Relaxed crystal structures

RbMnTi2O6 (Immm), relaxed in r2SCAN:
{"group": "Immm", "cell": {"a": 3.939, "b": 16.229, "c": 8.752}, "sites": [["Rb", "4i", 0, 0, 0.2625], ["Mn", "4h", 0, 0.3076, 0.5], ["Ti", "8l", 0, 0.3123, 0.1653], ["O", "4g", 0, 0.2258, 0], ["O", "8l", 0, 0.2181, 0.3324], ["O", "4g", 0, 0.3858, 0], ["O", "8l", 0, 0.3802, 0.3311]]}

RbMn3TiO8 (Cm), relaxed in r2SCAN:
{"group": "Cm", "cell": {"a": 10.194, "b": 5.744, "c": 7.687, "beta": 117.33}, "sites": [["Rb", "2a", 0.66, 0, 0.5], ["Ti", "2a", 0.0014, 0, 0.0138], ["Mn", "2a", 0.494, 0, -0.0135], ["Mn", "4b", 0.2486, 0.2485, 0.0021], ["O", "2a", 0.8799, 0, 0.1488], ["O", "2a", 0.1185, 0, 0.8603], ["O", "2a", 0.3686, 0, 0.1476], ["O", "2a", 0.6301, 0, 0.8537], ["O", "4b", 0.1318, 0.2562, 0.1406], ["O", "4b", 0.8604, 0.2492, 0.8593]]}

RbCrTi4O10 (Cm), relaxed in r2SCAN:
{"group": "Cm", "cell": {"a": 14.025, "b": 2.993, "c": 9.773, "beta": 87.79}, "sites": [["Rb", "2a", 0.757, 0, 0.875], ["Cr", "2a", 0.0065, 0, 0.0016], ["Ti", "2a", 0.5097, 0, 0.7426], ["Ti", "2a", 0.5066, 0, 0.2555], ["Ti", "2a", 0.1648, 0, 0.4864], ["Ti", "2a", 0.8509, 0, 0.512], ["O", "2a", 0.08, 0, 0.8247], ["O", "2a", 0.9383, 0, 0.1813], ["O", "2a", 0.5763, 0, 0.0856], ["O", "2a", 0.4364, 0, 0.9133], ["O", "2a", 0.6045, 0, 0.5884], ["O", "2a", 0.4124, 0, 0.42], ["O", "2a", 0.0777, 0, 0.343], ["O", "2a", 0.9373, 0, 0.6658], ["O", "2a", 0.2788, 0, 0.6064], ["O", "2a", 0.7376, 0, 0.4045]]}

RbFeTi2O6 (Cmcm), relaxed in r2SCAN:
{"group": "Cmcm", "cell": {"a": 3.793, "b": 16.42, "c": 8.917}, "sites": [["Rb", "4c", 0, 0.9856, 0.25], ["Fe", "4c", 0, 0.309, 0.25], ["Ti", "8f", 0, 0.3158, 0.5801], ["O", "4c", 0, 0.2216, 0.75], ["O", "8f", 0, 0.2164, 0.0784], ["O", "4c", 0, 0.3824, 0.75], ["O", "8f", 0, 0.3827, 0.0791]]}

RbFeTi2O6 (Immm), relaxed in r2SCAN:
{"group": "Immm", "cell": {"a": 3.79, "b": 16.481, "c": 8.935}, "sites": [["Rb", "4i", 0, 0, 0.2799], ["Fe", "4h", 0, 0.3171, 0.5], ["Ti", "8l", 0, 0.312, 0.1664], ["O", "4g", 0, 0.2189, 0], ["O", "8l", 0, 0.2177, 0.3301], ["O", "4g", 0, 0.3813, 0], ["O", "8l", 0, 0.3822, 0.3221]]}

RbFeTi3O8 (Amm2), relaxed in r2SCAN:
{"group": "Amm2", "cell": {"a": 5.943, "b": 3.772, "c": 16.658}, "sites": [["Rb", "2a", 0, 0, 0.984], ["Fe", "2a", 0, 0, 0.3071], ["Ti", "2b", 0.5, 0, 0.3163], ["Ti", "4c", 0.2511, 0, 0.6841], ["O", "4c", 0.2534, 0, 0.3785], ["O", "4c", 0.2548, 0, 0.2137], ["O", "2a", 0, 0, 0.617], ["O", "2b", 0.5, 0, 0.6188], ["O", "2a", 0, 0, 0.7744], ["O", "2b", 0.5, 0, 0.7777]]}

RbFeTi2O6 (P2/m), relaxed in r2SCAN:
{"group": "P2/m", "cell": {"a": 9.601, "b": 3.022, "c": 9.76, "beta": 100.41}, "sites": [["Rb", "2n", 0.3339, 0.5, 0.1676], ["Fe", "1a", 0, 0, 0], ["Fe", "1h", 0.5, 0.5, 0.5], ["Ti", "2n", -0.0152, 0.5, 0.261], ["Ti", "2m", 0.2403, 0, 0.532], ["O", "2m", 0.0967, 0, 0.1967], ["O", "2n", 0.1099, 0.5, 0.9297], ["O", "2n", 0.1336, 0.5, 0.433], ["O", "2m", 0.117, 0, 0.6761], ["O", "2m", 0.3795, 0, 0.4086], ["O", "2n", 0.6464, 0.5, 0.375]]}

RbAlTi3O8 (Amm2), relaxed in r2SCAN:
{"group": "Amm2", "cell": {"a": 5.865, "b": 3.743, "c": 16.605}, "sites": [["Rb", "2a", 0, 0, 0.983], ["Al", "2a", 0, 0, 0.3046], ["Ti", "2b", 0.5, 0, 0.3204], ["Ti", "4c", 0.2495, 0, 0.6877], ["O", "4c", 0.2409, 0, 0.377], ["O", "4c", 0.2416, 0, 0.2193], ["O", "2a", 0, 0, 0.6191], ["O", "2b", 0.5, 0, 0.6215], ["O", "2a", 0, 0, 0.7796], ["O", "2b", 0.5, 0, 0.78]]}

RbFeTi3O8 (Cm), relaxed in r2SCAN:
{"group": "Cm", "cell": {"a": 16.617, "b": 3.769, "c": 5.935, "beta": 100.52}, "sites": [["Rb", "2a", 0.748, 0, 0.124], ["Fe", "2a", 0.0649, 0, 0.0274], ["Ti", "2a", 0.0736, 0, 0.5343], ["Ti", "2a", 0.4418, 0, 0.2172], ["Ti", "2a", 0.436, 0, 0.7155], ["O", "2a", 0.1366, 0, 0.3191], ["O", "2a", 0.1373, 0, 0.8127], ["O", "2a", 0.9695, 0, 0.2365], ["O", "2a", 0.9679, 0, 0.7252], ["O", "2a", 0.3706, 0, 0.936], ["O", "2a", 0.3712, 0, 0.4262], ["O", "2a", 0.5306, 0, 0.0099], ["O", "2a", 0.5342, 0, 0.5147]]}
